Relaxed point defects in InTeCdP (R3m)

Each is one defect in a periodic cell, named by the atoms that it adds and removes. Nearby atoms may have rearranged, and its site needn't be the most stable one. Unless it was free, the lattice is the bulk crystal's, which may come from another functional.

One interstitial Te atom (Cd12In12P12Te13, charge -1, atomic moments summing to 0.5 μB), loosely relaxed in r2SCAN+rVV10:
49
Lattice="-8.6441 2.4953 -7.3111 -2.161 -8.7337 -7.3111 -10.8052 1.2477 7.3111" pbc="T T T"
Te -10.782 -6.139 -11.736
Cd -10.428 -3.737 -10.304
P -7.324 -3.267 -8.357
P -4.323 -7.602 -8.149
P -8.705 -7.387 -7.953
P -8.757 0.176 -8.047
P -15.263 -3.692 -7.892
P -10.993 -3.689 -7.852
In -2.205 -8.645 -7.265
In -13.121 -4.952 -7.258
In -10.848 -1.157 -7.337
In -6.643 -1.042 -7.31
In -17.371 -4.989 -7.244
In -8.868 -4.939 -7.143
Te -5.743 -4.198 -6.449
Te -19.142 -1.357 -4.456
Te -10.549 -1.103 -4.54
Te -17.253 -5.146 -4.426
Te -13.064 -5.01 -4.424
Te -14.965 -1.181 -4.447
Te -6.39 -1.192 -4.444
Te -12.984 2.57 -4.434
Te -8.682 -5.018 -4.288
Te -4.075 -5.147 -4.128
Cd -12.648 -2.42 -3.423
Cd -15.103 -6.625 -3.338
Cd -8.51 -2.474 -3.179
Cd -15.163 1.319 -3.224
Cd -6.54 1.271 -3.161
Cd -10.792 1.355 -3.209
Cd -10.889 -6.18 -3.127
Cd -6.392 -6.195 -3.081
Cd -16.868 -2.713 -3.129
Cd -4.306 -2.582 -3.138
In -14.869 -3.823 -1.044
P -12.732 -2.432 -0.909
P -8.609 -2.424 -0.667
P -15.192 1.26 -0.708
P -10.86 1.299 -0.694
P -10.849 -6.196 -0.62
P -4.356 -2.378 -0.636
In -13.014 -0.01 -0.094
In -6.476 -3.67 0.048
In -8.687 0.062 0.027
In -4.36 0.131 0.05
In -10.737 -3.699 0.058
Te -12.939 -0.305 2.699
Te -8.668 0.081 2.857
Cd -10.713 -1.35 4.079

One interstitial In atom (Cd12In13P12Te12, charge +3), relaxed in r2SCAN+rVV10:
49
Lattice="-8.6441 2.4953 -7.3111 -2.161 -8.7337 -7.3111 -10.8052 1.2477 7.3111" pbc="T T T"
In -10.795 -6.231 -14.584
Te -10.873 -6.312 -11.764
Cd -10.612 -3.934 -10.419
P -4.307 -7.532 -8.04
P -10.877 -3.728 -7.965
P -8.681 0.036 -8.042
P -6.506 -3.753 -7.93
P -15.136 -3.721 -7.943
In -8.813 -5.082 -7.351
In -17.277 -4.984 -7.269
In -13.01 -5.023 -7.283
In -10.801 -1.22 -7.3
In -15.125 -1.234 -7.241
In -6.514 -3.769 -5.338
Te -12.892 -4.993 -4.465
Te -4.212 -5.026 -4.473
Te -10.813 -1.222 -4.491
Te -6.427 -1.146 -4.483
Te -12.962 2.518 -4.494
Te -17.278 -5.025 -4.422
Te -8.783 -5.032 -4.399
Te -15.114 -1.279 -4.405
Te -19.53 -1.217 -4.45
Cd -17.341 -2.475 -3.316
Cd -15.052 -6.216 -3.238
Cd -12.91 -2.512 -3.228
Cd -15.061 1.235 -3.23
Cd -10.878 1.233 -3.179
Cd -11.028 -6.456 -3.054
Cd -6.471 -6.334 -3.123
Cd -8.715 -2.368 -3.143
Cd -4.166 -2.439 -3.141
Cd -6.504 1.486 -3.103
P -12.911 -2.475 -0.722
P -8.633 -2.497 -0.65
P -4.332 -2.498 -0.656
P -10.831 1.244 -0.685
P -15.078 1.283 -0.723
P -10.797 -6.242 -0.598
P -6.507 1.186 -0.646
In -14.982 -3.816 -0.141
In -17.281 0.168 -0.14
In -10.786 -3.741 0.015
In -12.966 -0.001 0.015
In -8.705 -0.007 0.022
In -4.298 -0.004 0.006
Te -12.936 0.036 2.822
Te -8.593 -0.048 2.84
Cd -10.79 -1.201 4.072

P in place of one Cd atom (Cd11In12P13Te12, charge +3), relaxed in r2SCAN+rVV10:
48
Lattice="-8.6441 2.4953 -7.3111 -2.161 -8.7337 -7.3111 -10.8052 1.2477 7.3111" pbc="T T T"
Te -10.679 -6.168 -11.919
Cd -10.822 -3.698 -10.594
P -4.36 -7.47 -8.051
P -10.798 -3.729 -8.052
P -6.516 -3.761 -7.961
P -8.647 -0.037 -8.048
P -15.075 -3.734 -7.916
In -17.211 -5.052 -7.386
In -12.895 -5.028 -7.398
In -8.683 -5.011 -7.384
In -4.347 -5.002 -7.289
In -6.504 -1.262 -7.285
In -10.81 -1.238 -7.315
In -15.078 -1.22 -7.24
Te -17.266 -4.982 -4.549
Te -4.418 -5.003 -4.462
Te -6.538 -1.325 -4.459
Te -19.436 -1.231 -4.545
Te -10.803 -1.247 -4.482
Te -12.959 2.486 -4.484
Te -15.199 -1.295 -4.42
Te -12.779 -5.084 -4.321
Te -8.792 -5.084 -4.268
P -10.783 -6.23 -3.291
Cd -6.445 1.209 -3.282
Cd -10.686 1.307 -3.343
Cd -15.165 -6.286 -3.242
Cd -17.377 -2.542 -3.174
Cd -4.333 -2.506 -3.22
Cd -12.95 -2.399 -3.191
Cd -15.031 1.203 -3.193
Cd -6.43 -6.337 -3.114
Cd -8.697 -2.413 -3.109
P -10.808 -6.241 -1.067
P -10.807 1.245 -0.791
P -13.012 -2.488 -0.694
P -4.314 -2.492 -0.703
P -15.144 1.207 -0.696
P -6.468 1.249 -0.741
P -8.614 -2.457 -0.597
In -10.823 -3.644 -0.07
In -8.641 0.082 -0.077
In -12.956 0.008 -0.011
In -4.32 -0.008 -0.003
Te -12.992 -0.012 2.807
Te -8.628 0.194 2.983
Cd -10.866 -1.25 4.071
In -10.889 1.202 7.188

P in place of one In atom (Cd12In11P13Te12, charge +2), relaxed in r2SCAN+rVV10:
48
Lattice="-8.6441 2.4953 -7.3111 -2.161 -8.7337 -7.3111 -10.8052 1.2477 7.3111" pbc="T T T"
Te -10.8 -6.159 -12.06
Cd -10.836 -3.625 -10.56
P -4.028 -7.643 -7.966
P -15.209 -3.77 -7.995
P -10.789 -3.711 -8.04
P -8.62 0.294 -7.973
P -6.474 -3.756 -7.949
In -12.977 -4.966 -7.34
In -8.655 -5.008 -7.272
In -15.164 -1.276 -7.291
In -10.836 -1.177 -7.311
P -8.636 2.491 -7.296
In -17.312 -5.078 -7.191
Te -12.964 -4.948 -4.511
Te -15.143 -1.234 -4.464
Te -10.777 -1.244 -4.503
Te -6.571 -1.241 -4.45
Te -12.965 2.507 -4.517
Te -8.755 -5.062 -4.42
Te -17.21 -5.029 -4.364
Te -4.415 -5.003 -4.442
Te -19.408 -1.224 -4.367
Cd -12.955 -2.456 -3.268
Cd -4.353 -2.454 -3.292
Cd -15.132 1.277 -3.266
Cd -10.78 1.268 -3.34
Cd -6.499 1.285 -3.297
Cd -14.965 -6.346 -3.227
Cd -10.939 -6.295 -3.17
Cd -6.575 -6.263 -3.197
Cd -8.683 -2.575 -3.206
Cd -17.231 -2.514 -3.156
P -4.363 -2.527 -0.77
P -6.443 1.242 -0.765
P -10.725 1.287 -0.81
P -8.701 -2.566 -0.692
P -12.949 -2.472 -0.744
P -15.098 1.24 -0.744
P -11.076 -6.407 -0.602
In -12.889 0.041 -0.073
In -4.283 -0.073 -0.013
In -8.614 -0.034 -0.043
In -15.039 -3.714 0.07
In -10.888 -3.735 0.113
In -17.217 0.039 0.061
Te -12.977 -0.038 2.761
Te -8.637 0.013 2.787
Cd -10.788 -1.13 4.081

Te in place of one Cd atom (Cd11In12P12Te13, charge +2), relaxed in r2SCAN+rVV10:
48
Lattice="-8.6441 2.4953 -7.3111 -2.161 -8.7337 -7.3111 -10.8052 1.2477 7.3111" pbc="T T T"
Te -10.732 -6.194 -11.816
Cd -10.865 -3.7 -10.575
P -4.319 -7.472 -8.026
P -6.497 -3.755 -8.004
P -15.115 -3.728 -8.016
P -10.812 -3.724 -8.049
P -8.628 -0.002 -8.018
In -12.946 -4.989 -7.382
In -8.675 -5.007 -7.425
In -17.205 -5.033 -7.302
In -4.329 -4.99 -7.305
In -6.487 -1.261 -7.307
In -10.798 -1.233 -7.329
Te -17.306 -5.027 -4.489
Te -4.413 -4.982 -4.483
Te -13.143 -4.715 -4.535
Te -15.227 -1.296 -4.498
Te -6.518 -1.327 -4.483
Te -19.489 -1.244 -4.486
Te -10.815 -1.22 -4.495
Te -12.929 2.454 -4.502
Te -8.677 -5.026 -4.446
Te -10.933 -6.304 -3.3
Cd -6.477 1.177 -3.265
Cd -10.708 1.287 -3.263
Cd -6.457 -6.349 -3.193
Cd -15.124 -6.23 -3.218
Cd -17.374 -2.547 -3.213
Cd -4.296 -2.481 -3.247
Cd -8.712 -2.444 -3.196
Cd -14.937 1.137 -3.151
Cd -12.984 -2.26 -3.147
P -10.763 -6.22 -0.676
P -12.98 -2.468 -0.661
P -8.624 -2.496 -0.704
P -4.304 -2.49 -0.73
P -15.115 1.219 -0.666
P -6.47 1.235 -0.74
P -10.791 1.252 -0.729
In -8.629 0.016 -0.07
In -10.795 -3.651 0.011
In -6.444 -3.724 -0.016
In -12.934 0.02 0.043
In -4.309 -0.003 -0.025
In -0.037 -0.018 -0.003
Te -8.503 -0.281 2.777
Te -12.92 0.026 2.861
Cd -10.801 -1.25 4.103

Te in place of one In atom (Cd12In11P12Te13, charge +1), relaxed in r2SCAN+rVV10:
48
Lattice="-8.6441 2.4953 -7.3111 -2.161 -8.7337 -7.3111 -10.8052 1.2477 7.3111" pbc="T T T"
Te -10.795 -6.243 -11.772
Cd -10.816 -3.673 -10.532
P -4.46 -7.361 -8.013
P -10.82 -3.773 -8.02
P -6.516 -3.752 -8.033
P -15.115 -3.732 -8.025
P -8.611 -0.164 -8.017
In -17.211 -5.03 -7.286
In -12.977 -4.994 -7.305
In -8.656 -4.996 -7.3
In -10.847 -1.286 -7.31
Te -17.29 -4.981 -4.471
Te -12.979 -4.985 -4.466
Te -8.662 -5.006 -4.467
Te -4.34 -4.99 -4.484
Te -19.446 -1.265 -4.472
Te -10.794 -1.257 -4.486
Te -6.494 -1.272 -4.481
Te -15.123 -1.238 -4.479
Te -12.969 2.506 -4.486
Cd -10.825 -6.252 -3.244
Cd -15.126 -6.235 -3.228
Cd -6.486 -6.233 -3.229
Cd -17.26 -2.479 -3.232
Cd -12.958 -2.48 -3.241
Cd -8.643 -2.513 -3.227
Cd -4.316 -2.493 -3.243
Cd -10.858 1.215 -3.227
Cd -6.413 1.194 -3.223
Cd -15.115 1.257 -3.236
P -10.709 -6.184 -0.698
P -12.969 -2.473 -0.722
P -8.634 -2.49 -0.713
P -4.327 -2.494 -0.724
P -15.113 1.235 -0.718
P -10.8 1.254 -0.708
P -6.523 1.253 -0.715
Te -12.962 -7.467 -0.04
In -10.804 -3.662 0.023
In -6.482 -3.738 0.005
In -15.146 -3.646 0.003
In -17.227 -0.049 0.007
In -12.948 0.012 0.003
In -8.658 -0.005 0.003
In -4.382 -0.011 0.001
Te -12.961 0.002 2.845
Te -8.653 -0.016 2.842
Cd -10.801 -1.261 4.078

Cd in place of one P atom (Cd13In12P11Te12, charge +1), relaxed in r2SCAN+rVV10:
48
Lattice="-8.6441 2.4953 -7.3111 -2.161 -8.7337 -7.3111 -10.8052 1.2477 7.3111" pbc="T T T"
Te -10.866 -6.287 -11.96
Cd -10.834 -3.895 -10.56
P -4.514 -7.478 -7.995
P -10.758 -3.816 -8.034
P -14.918 -3.675 -8.022
P -6.417 -3.694 -7.996
P -8.736 -0.145 -7.991
In -12.863 -5.038 -7.29
In -4.315 -5.011 -7.264
In -16.955 -4.937 -7.271
In -8.564 -4.943 -7.297
In -10.86 -1.348 -7.296
In -15.04 -1.2 -7.256
In -6.503 -1.213 -7.263
Te -17.365 -4.972 -4.501
Te -19.484 -1.318 -4.484
Te -10.811 -1.267 -4.464
Te -12.984 2.489 -4.461
Te -13.137 -4.953 -4.449
Te -8.583 -4.973 -4.427
Te -4.288 -4.986 -4.446
Te -15.123 -1.249 -4.431
Te -6.455 -1.244 -4.444
Cd -10.881 -6.294 -3.785
Cd -6.6 1.281 -3.259
Cd -15.27 -6.263 -3.18
Cd -6.413 -6.265 -3.219
Cd -17.281 -2.489 -3.203
Cd -12.937 -2.453 -3.185
Cd -4.302 -2.498 -3.203
Cd -8.633 -2.449 -3.226
Cd -15.08 1.245 -3.18
Cd -10.779 1.258 -3.24
Cd -10.86 -6.262 -0.664
P -12.936 -2.529 -0.674
P -4.29 -2.476 -0.691
P -8.483 -2.36 -0.718
P -10.835 1.231 -0.715
P -15.147 1.303 -0.671
P -6.525 1.327 -0.732
In -0.225 -0.109 -0.259
In -12.975 0.004 0.031
In -4.444 0.005 0.022
In -8.633 0.107 0.002
In -10.609 -3.45 0.062
Te -8.692 -0.178 2.841
Te -12.963 0.004 2.849
Cd -10.893 -1.344 4.135

Cd in place of one P atom (Cd13In12P11Te12, charge +3), relaxed in r2SCAN+rVV10:
48
Lattice="-8.6441 2.4953 -7.3111 -2.161 -8.7337 -7.3111 -10.8052 1.2477 7.3111" pbc="T T T"
Te -10.799 -6.231 -11.757
Cd -10.838 -3.687 -10.504
P -4.418 -7.459 -8.019
P -10.787 -3.764 -7.999
P -15.073 -3.699 -8.038
P -6.46 -3.728 -8.026
P -8.673 -0.093 -8.003
In -12.946 -4.978 -7.322
In -8.6 -4.968 -7.339
In -4.339 -4.968 -7.26
In -10.864 -1.297 -7.304
In -6.476 -1.27 -7.255
In -15.099 -1.224 -7.261
In -16.955 -5.16 -7.238
In -9.072 2.253 -7.21
Cd -19.477 -3.757 -6.369
Te -4.326 -4.995 -4.464
Te -13.111 -4.92 -4.48
Te -8.501 -4.924 -4.502
Te -6.485 -1.25 -4.461
Te -15.083 -1.225 -4.463
Te -10.777 -1.223 -4.488
Te -12.93 2.49 -4.488
Te -17.272 -4.981 -4.441
Te -19.428 -1.228 -4.437
Cd -10.796 -6.233 -4.045
Cd -15.087 -6.365 -3.194
Cd -6.44 -6.293 -3.228
Cd -8.659 -2.458 -3.235
Cd -4.363 -2.523 -3.202
Cd -17.193 -2.441 -3.211
Cd -12.903 -2.429 -3.229
Cd -10.865 1.207 -3.163
Cd -6.462 1.19 -3.19
Cd -15.049 1.266 -3.228
P -13.005 -2.478 -0.722
P -8.586 -2.471 -0.733
P -4.326 -2.499 -0.703
P -15.136 1.208 -0.721
P -10.79 1.259 -0.664
P -6.494 1.269 -0.685
In -12.94 0.017 0.001
In -8.629 0.011 -0.017
In -4.392 -0.025 0.007
In -10.79 -3.378 0.072
Te -8.658 -0.16 2.825
Te -13.035 -0.043 2.814
Cd -10.89 -1.144 4.13

Cd in place of one P atom (Cd13In12P11Te12, charge -1), loosely relaxed in r2SCAN+rVV10:
48
Lattice="-8.6441 2.4953 -7.3111 -2.161 -8.7337 -7.3111 -10.8052 1.2477 7.3111" pbc="T T T"
Te -10.976 -6.261 -11.741
Cd -10.784 -3.815 -10.457
P -8.652 -7.371 -8.097
P -4.511 -7.417 -8.12
P -14.89 -3.731 -8.055
P -6.453 -3.702 -8.056
In -17.029 -5.1 -7.937
P -10.79 -3.783 -7.927
P -8.759 -0.006 -7.869
In -8.578 -4.925 -7.256
In -6.53 -1.211 -7.322
In -10.862 -1.299 -7.249
In -12.865 -5.029 -7.067
Te -17.517 -4.868 -4.914
Te -4.232 -4.968 -4.496
Te -15.045 -1.559 -4.499
Te -6.503 -1.262 -4.47
Te -13.084 2.509 -4.472
Te -8.684 -4.988 -4.402
Te -10.84 -1.171 -4.403
Te -12.718 -5.252 -4.189
Te -19.538 -1.02 -4.23
Cd -15.32 -5.947 -3.364
Cd -6.386 -6.173 -3.286
Cd -17.393 -2.504 -3.291
Cd -15.108 0.936 -3.318
Cd -6.509 1.319 -3.337
Cd -8.675 -2.462 -3.183
Cd -4.341 -2.502 -3.19
Cd -12.799 -2.665 -3.143
Cd -10.937 1.332 -3.082
Cd -10.312 -6.747 -2.853
P -15.09 1.091 -0.793
P -4.342 -2.485 -0.669
P -8.579 -2.346 -0.667
P -12.921 -2.504 -0.634
P -10.856 1.253 -0.575
Cd -10.771 -6.213 -0.074
In -0.195 0.044 -0.067
In -15.116 -3.713 -0.012
In -6.499 -3.731 -0.003
In -4.412 0.035 -0.014
In -8.596 0.131 -0.02
In -12.973 -0.067 0.085
In -10.675 -3.576 0.216
Te -8.647 -0.212 2.816
Te -13.077 0.166 2.907
Cd -10.94 -1.004 4.266

Cd in place of one P atom (Cd13In12P11Te12, charge +2, atomic moments summing to 0.5 μB), relaxed in r2SCAN+rVV10:
48
Lattice="-8.6441 2.4953 -7.3111 -2.161 -8.7337 -7.3111 -10.8052 1.2477 7.3111" pbc="T T T"
Te -10.86 -6.274 -11.8
Cd -10.824 -3.81 -10.513
P -4.457 -7.473 -7.98
P -10.773 -3.782 -7.992
P -14.987 -3.689 -8
P -6.443 -3.718 -7.998
P -8.706 -0.123 -7.973
In -12.892 -5.011 -7.262
In -8.586 -4.954 -7.294
In -10.862 -1.317 -7.264
In -8.933 2.328 -7.309
In -16.903 -5.101 -7.203
In -4.338 -4.999 -7.233
In -6.504 -1.255 -7.23
In -15.072 -1.209 -7.224
Te -17.34 -4.969 -4.464
Te -19.467 -1.29 -4.457
Te -13.11 -4.954 -4.414
Te -4.295 -4.99 -4.427
Te -8.506 -4.921 -4.438
Te -10.811 -1.255 -4.445
Te -15.113 -1.247 -4.418
Te -6.458 -1.239 -4.425
Te -12.972 2.484 -4.445
Cd -10.788 -6.233 -3.877
Cd -15.22 -6.294 -3.165
Cd -6.405 -6.287 -3.196
Cd -17.262 -2.47 -3.198
Cd -12.935 -2.452 -3.176
Cd -4.337 -2.518 -3.168
Cd -8.639 -2.42 -3.202
Cd -15.077 1.245 -3.181
Cd -10.83 1.227 -3.171
Cd -6.541 1.255 -3.209
P -12.982 -2.497 -0.668
P -4.31 -2.488 -0.663
P -8.525 -2.392 -0.696
P -15.142 1.234 -0.672
P -10.814 1.244 -0.655
P -6.496 1.301 -0.688
Cd -10.849 -6.25 -0.512
In -4.408 -0.009 0.047
In -8.62 0.082 0.037
In -10.701 -3.361 0.107
In -12.951 0.009 0.065
Te -8.683 -0.148 2.885
Te -13.003 -0.017 2.873
Cd -10.9 -1.286 4.151

Cd in place of one In atom (Cd13In11P12Te12, charge -1), relaxed in r2SCAN+rVV10:
48
Lattice="-8.6441 2.4953 -7.3111 -2.161 -8.7337 -7.3111 -10.8052 1.2477 7.3111" pbc="T T T"
Te -10.815 -6.245 -11.793
Cd -10.801 -3.785 -10.537
P -4.345 -7.475 -8.009
P -10.813 -3.754 -8.014
P -15.112 -3.736 -8.024
P -6.486 -3.741 -8.033
P -8.65 -0.015 -8.011
In -17.292 -4.963 -7.338
In -12.963 -4.996 -7.299
In -8.64 -4.986 -7.321
In -4.339 -5.009 -7.328
In -10.776 -1.252 -7.321
In -6.515 -1.246 -7.328
Te -17.304 -5 -4.494
Te -12.976 -5.006 -4.463
Te -8.634 -4.987 -4.485
Te -4.314 -4.984 -4.478
Te -19.468 -1.255 -4.495
Te -15.135 -1.249 -4.476
Te -10.817 -1.248 -4.47
Te -6.476 -1.24 -4.478
Te -12.968 2.483 -4.47
Cd -15.155 -6.226 -3.201
Cd -10.78 -6.224 -3.212
Cd -6.463 -6.239 -3.237
Cd -17.304 -2.502 -3.246
Cd -12.965 -2.499 -3.223
Cd -8.633 -2.482 -3.237
Cd -4.316 -2.491 -3.22
Cd -15.127 1.254 -3.222
Cd -10.769 1.263 -3.217
Cd -6.515 1.273 -3.226
P -10.786 -6.229 -0.711
P -12.972 -2.504 -0.703
P -8.634 -2.483 -0.713
P -4.309 -2.487 -0.698
P -15.139 1.246 -0.702
P -10.823 1.239 -0.694
P -6.497 1.249 -0.702
Cd -12.963 -7.479 -0.043
In -10.784 -3.762 -0.026
In -6.467 -3.73 -0.005
In -12.982 -0.008 0.012
In -8.649 0.01 0.012
In -4.313 0.031 -0.009
Te -12.961 0.002 2.847
Te -8.66 -0.001 2.846
Cd -10.804 -1.279 4.108

In in place of one P atom (Cd12In13P11Te12, charge -2), loosely relaxed in r2SCAN+rVV10:
48
Lattice="-8.6441 2.4953 -7.3111 -2.161 -8.7337 -7.3111 -10.8052 1.2477 7.3111" pbc="T T T"
Te -10.88 -6.286 -11.681
Cd -10.767 -3.742 -10.556
P -15.054 -3.741 -8.058
P -6.42 -3.708 -8.084
P -10.779 -3.785 -8.034
P -4.402 -7.508 -7.902
P -8.704 -0.064 -7.92
In -12.943 -4.986 -7.357
In -8.559 -4.94 -7.376
In -17.211 -5.019 -7.317
In -10.834 -1.318 -7.306
In -8.693 2.459 -7.252
Te -13.066 -4.967 -4.55
Te -8.612 -4.977 -4.583
Te -4.32 -4.986 -4.47
Te -10.83 -1.277 -4.46
Te -15.101 -1.218 -4.526
Te -6.479 -1.243 -4.475
Te -12.991 2.475 -4.458
Te -17.213 -5.027 -4.419
Te -19.44 -1.187 -4.437
Cd -10.841 -6.223 -3.473
Cd -6.5 -6.234 -3.251
Cd -17.254 -2.481 -3.299
Cd -12.99 -2.51 -3.203
Cd -8.637 -2.522 -3.246
Cd -4.307 -2.484 -3.222
Cd -10.856 1.205 -3.153
Cd -15.161 1.26 -3.205
Cd -6.46 1.28 -3.242
Cd -15.101 -6.251 -3.09
In -10.8 -6.239 -0.832
P -4.323 -2.5 -0.702
P -13 -2.444 -0.687
P -8.6 -2.423 -0.74
P -15.104 1.196 -0.691
P -6.498 1.293 -0.719
P -10.84 1.227 -0.647
In -6.492 -3.75 -0.058
In -15.117 -3.739 0
In -10.785 -3.658 -0.028
In -17.283 0.007 -0.006
In -12.996 -0.012 0.042
In -8.623 0.029 -0.035
In -4.392 0.004 0.008
Te -8.678 -0.058 2.772
Te -12.941 0.008 2.89
Cd -10.791 -1.244 4.199

In in place of one P atom (Cd12In13P11Te12, charge -1, atomic moments summing to 0.5 μB), loosely relaxed in r2SCAN+rVV10:
48
Lattice="-8.6441 2.4953 -7.3111 -2.161 -8.7337 -7.3111 -10.8052 1.2477 7.3111" pbc="T T T"
Te -10.884 -6.29 -11.741
Cd -10.778 -3.803 -10.519
P -6.447 -3.687 -8.07
P -4.477 -7.451 -7.979
P -10.798 -3.773 -7.999
P -14.992 -3.709 -8.047
P -8.736 -0.032 -7.914
In -17.121 -5.023 -7.495
In -8.583 -4.932 -7.367
In -4.334 -4.956 -7.302
In -10.855 -1.297 -7.287
In -6.514 -1.213 -7.304
In -12.922 -4.996 -7.238
Te -17.278 -4.962 -4.594
Te -8.557 -4.966 -4.55
Te -4.256 -4.978 -4.474
Te -15.041 -1.345 -4.506
Te -6.493 -1.272 -4.466
Te -13.033 2.498 -4.471
Te -12.894 -5.075 -4.399
Te -19.466 -1.174 -4.357
Te -10.826 -1.242 -4.446
Cd -10.609 -6.479 -3.487
Cd -6.408 -6.223 -3.251
Cd -17.261 -2.484 -3.285
Cd -6.444 1.278 -3.307
Cd -15.175 -6.156 -3.18
Cd -12.896 -2.563 -3.154
Cd -8.667 -2.511 -3.216
Cd -4.314 -2.489 -3.211
Cd -15.133 1.139 -3.24
Cd -10.884 1.26 -3.172
In -10.852 -6.211 -0.773
P -6.513 1.321 -0.776
P -4.336 -2.477 -0.694
P -8.62 -2.414 -0.71
P -15.124 1.189 -0.726
P -10.861 1.256 -0.661
P -12.99 -2.448 -0.65
In -8.637 0.066 -0.091
In -6.494 -3.711 -0.025
In -4.426 0.025 -0.002
In -0.169 0.001 0.01
In -10.776 -3.632 0.102
In -12.997 -0.004 0.052
Te -8.68 -0.232 2.721
Te -12.988 0.065 2.888
Cd -10.872 -1.189 4.211

In in place of one Te atom (Cd12In13P12Te11, charge +3), relaxed in r2SCAN+rVV10:
48
Lattice="-8.6441 2.4953 -7.3111 -2.161 -8.7337 -7.3111 -10.8052 1.2477 7.3111" pbc="T T T"
Cd -10.846 -3.539 -10.425
P -4.389 -7.443 -8.1
P -15.145 -3.756 -7.998
P -10.807 -3.782 -7.96
P -6.467 -3.746 -8.02
P -8.655 0.002 -7.974
In -17.288 -5.025 -7.361
In -10.875 -1.266 -7.363
In -12.997 -4.971 -7.272
In -8.602 -4.97 -7.286
In -15.149 -1.276 -7.296
In -8.611 1.02 -5.076
Te -4.361 -5.092 -4.51
Te -8.672 -5.032 -4.473
Te -17.431 -4.926 -4.53
Te -12.999 -4.912 -4.453
Te -19.473 -1.371 -4.479
Te -6.506 -1.251 -4.511
Te -15.099 -1.215 -4.482
Te -10.719 -1.22 -4.487
Te -12.848 2.526 -4.515
Cd -10.863 -6.249 -3.289
Cd -15.223 -6.141 -3.326
Cd -4.261 -2.599 -3.258
Cd -15.032 1.29 -3.268
Cd -6.538 -6.243 -3.182
Cd -8.609 -2.595 -3.172
Cd -17.22 -2.456 -3.215
Cd -12.99 -2.441 -3.185
Cd -11.078 1.137 -2.998
Cd -6.197 1.119 -3.022
P -10.771 -6.212 -0.755
P -12.945 -2.466 -0.685
P -8.648 -2.509 -0.674
P -4.366 -2.523 -0.747
P -15.078 1.243 -0.746
P -10.781 1.246 -0.56
P -6.488 1.239 -0.584
In -12.984 -7.371 -0.455
In -17.212 -0.004 -0.1
In -15.094 -3.709 -0.036
In -10.815 -3.727 -0.008
In -4.301 -0.052 -0.027
In -12.967 -0.004 0.084
In -8.634 -0.047 0.073
Te -8.645 -0.05 2.896
Te -12.974 0.023 2.9
Cd -10.813 -1.345 4.043

In in place of one Cd atom (Cd11In13P12Te12, charge +1), loosely relaxed in r2SCAN+rVV10:
48
Lattice="-8.6441 2.4953 -7.3111 -2.161 -8.7337 -7.3111 -10.8052 1.2477 7.3111" pbc="T T T"
Te -10.789 -6.227 -11.813
Cd -10.803 -3.731 -10.559
P -4.331 -7.484 -8.025
P -15.116 -3.739 -8.003
P -10.804 -3.739 -8.034
P -6.492 -3.746 -8.01
P -8.648 -0.006 -8.027
In -17.258 -5.009 -7.322
In -12.945 -4.999 -7.35
In -8.653 -4.994 -7.347
In -4.329 -4.992 -7.308
In -15.111 -1.235 -7.303
In -10.806 -1.244 -7.315
In -6.488 -1.248 -7.308
Te -17.292 -4.988 -4.493
Te -12.969 -4.996 -4.465
Te -8.63 -4.987 -4.458
Te -4.337 -4.991 -4.478
Te -19.444 -1.253 -4.493
Te -15.142 -1.269 -4.47
Te -10.806 -1.253 -4.483
Te -6.492 -1.262 -4.477
Te -12.975 2.487 -4.483
In -10.792 -6.235 -3.299
Cd -10.783 1.258 -3.259
Cd -15.153 -6.26 -3.226
Cd -6.444 -6.274 -3.206
Cd -17.296 -2.505 -3.217
Cd -12.954 -2.459 -3.217
Cd -8.648 -2.456 -3.203
Cd -4.322 -2.496 -3.23
Cd -15.092 1.219 -3.219
Cd -6.477 1.242 -3.246
P -10.802 -6.238 -0.76
P -12.978 -2.496 -0.707
P -8.638 -2.486 -0.689
P -4.319 -2.494 -0.714
P -15.132 1.236 -0.708
P -10.808 1.245 -0.733
P -6.479 1.249 -0.723
In -10.807 -3.711 -0.009
In -12.964 0 -0.005
In -8.641 0.025 -0.038
In -4.32 -0.002 -0.004
In -0.023 -0.012 -0.018
Te -12.975 -0.004 2.825
Te -8.647 -0.008 2.847
Cd -10.838 -1.259 4.083
